Relaxed point defects in Cd3ZnO4 (Pmn21)

Each is one defect in a periodic cell, named by the atoms that it adds and removes. Nearby atoms may have rearranged, and its site needn't be the most stable one. Unless it was free, the lattice is the bulk crystal's, which may come from another functional.

One interstitial Cd atom (Cd25O32Zn8, charge +2), relaxed in r2SCAN:
65
Lattice="7.0527 6.117 -5.5697 7.0527 -6.117 -5.5697 -7.0527 6.117 -5.5697" pbc="T T T"
Zn 7.073 5.184 -13.873
O 5.448 4.147 -13.418
O 3.496 7.171 -13.274
O 8.73 4.392 -13.19
Cd 1.75 3.905 -11.448
Zn 3.57 7.192 -11.348
Cd 7.058 0.959 -11.218
Zn 10.544 1.071 -11.196
Cd 5.23 4.107 -11.168
Cd 1.83 10.138 -11.175
Cd 0.005 0.913 -11.138
Zn 3.496 1.001 -11.126
Cd 8.842 4.176 -10.984
O 3.417 5.265 -10.809
O 5.169 1.964 -10.675
O 8.916 1.994 -10.669
O 1.868 1.945 -10.56
O 1.872 7.99 -10.487
O 0.132 5.014 -10.302
O 6.979 5.036 -10.278
O 0.146 11.167 -10.251
Cd 2.029 5.989 -9.293
Cd -1.777 2.014 -8.487
Cd 5.361 1.979 -8.479
Zn 7.02 -1.091 -8.443
Cd 10.606 -0.991 -8.439
Cd 8.741 2.002 -8.444
Cd 1.752 2.087 -8.356
Cd 3.587 -0.867 -8.308
Zn -0.174 4.969 -8.283
Zn 7.099 5.041 -8.324
Cd -1.743 8.089 -8.23
Cd 1.687 8.503 -8.199
O 8.708 -2.04 -8.054
O 0.125 6.913 -7.898
O 5.409 -2.027 -7.824
O 7.061 0.756 -7.806
O -0.022 0.939 -7.787
O 8.749 4.098 -7.809
O 1.679 4.241 -7.758
O -1.731 4.074 -7.745
O 3.378 7.078 -7.66
O 3.565 1.183 -7.553
O 5.686 3.939 -7.538
Cd 3.828 4.885 -7.545
O -3.559 7.168 -7.515
Cd 5.341 -2.018 -5.612
Cd -0.052 0.931 -5.581
Zn 3.529 1.042 -5.601
Cd 6.956 0.958 -5.641
Cd -1.835 4.05 -5.522
Cd 1.719 4.031 -5.451
Cd 5.46 3.958 -5.256
O 3.592 5.234 -5.171
O 5.155 -4.156 -5.131
O 1.855 1.904 -5.06
O 3.616 -0.829 -5.003
O -1.927 1.932 -5.011
O 5.147 1.869 -4.868
O -3.548 5.264 -4.945
O -0.052 5.075 -4.832
Cd 1.711 1.893 -2.858
Cd 3.524 -0.949 -2.797
Cd -1.824 1.959 -2.797
O -0.062 0.795 -2.204

O in place of one Zn atom (Cd24O33Zn7, charge +2), loosely relaxed in r2SCAN:
64
Lattice="7.0527 6.117 -5.5697 7.0527 -6.117 -5.5697 -7.0527 6.117 -5.5697" pbc="T T T"
Zn 7.058 5.052 -13.945
Cd 3.447 5.185 -13.859
O 8.719 4.147 -13.414
O 5.375 4.228 -13.361
O 3.54 7.273 -13.144
Cd 7.044 0.972 -11.176
Cd 5.265 4.083 -11.15
Cd 8.787 4.074 -11.201
Zn 3.545 7.196 -11.189
Zn 10.572 1.032 -11.147
Zn 3.536 1.071 -11.147
Cd 1.773 10.192 -11.139
Cd 1.805 4.079 -10.966
Cd -0.019 7.153 -11.033
O 1.865 1.948 -10.575
O 8.936 1.971 -10.584
O 3.527 5.331 -10.581
O 1.895 8.067 -10.57
O 5.169 1.97 -10.533
O 7.042 5.033 -10.329
O 0.002 11.17 -10.335
O -0.23 4.959 -10.04
O -0.301 4.918 -8.6
Cd 3.534 -0.976 -8.452
Cd -1.683 1.878 -8.419
Cd 1.785 1.959 -8.351
Cd 8.762 2.023 -8.381
Zn 7.073 5.066 -8.373
Cd 3.633 5.196 -8.361
Cd 1.811 8.122 -8.35
Cd -1.787 8.229 -8.37
Zn 7.052 -1.014 -8.331
Cd 5.332 2.033 -8.319
O -1.481 4.252 -8.179
O 5.412 -1.97 -7.812
O 1.898 4.029 -7.826
O 8.716 4.138 -7.784
O -0.021 7.179 -7.765
O 0.046 0.795 -7.741
O 7.059 0.821 -7.655
O 5.468 4.141 -7.743
O 8.638 -1.91 -7.598
O 3.573 1.002 -7.549
O 3.602 7.216 -7.535
O -3.547 7.259 -7.537
Cd 5.076 -2.105 -5.659
Cd 1.781 4.127 -5.673
Cd 7.064 -5.179 -5.641
Zn 3.496 1.063 -5.604
Cd -1.699 4.136 -5.587
Cd 0.046 0.953 -5.524
Cd 5.239 4.127 -5.539
O -1.853 2.034 -5.11
O -3.479 5.268 -5.12
O 5.188 -4.166 -5.021
O 3.471 -0.813 -5.005
O 1.898 2.023 -4.979
O 5.13 1.978 -5.013
O 3.492 5.301 -4.935
O 0.049 5.076 -4.734
Cd -1.71 2.033 -2.871
Cd 3.382 -0.819 -2.828
Cd 1.732 2.145 -2.769
O 0.03 0.845 -2.276
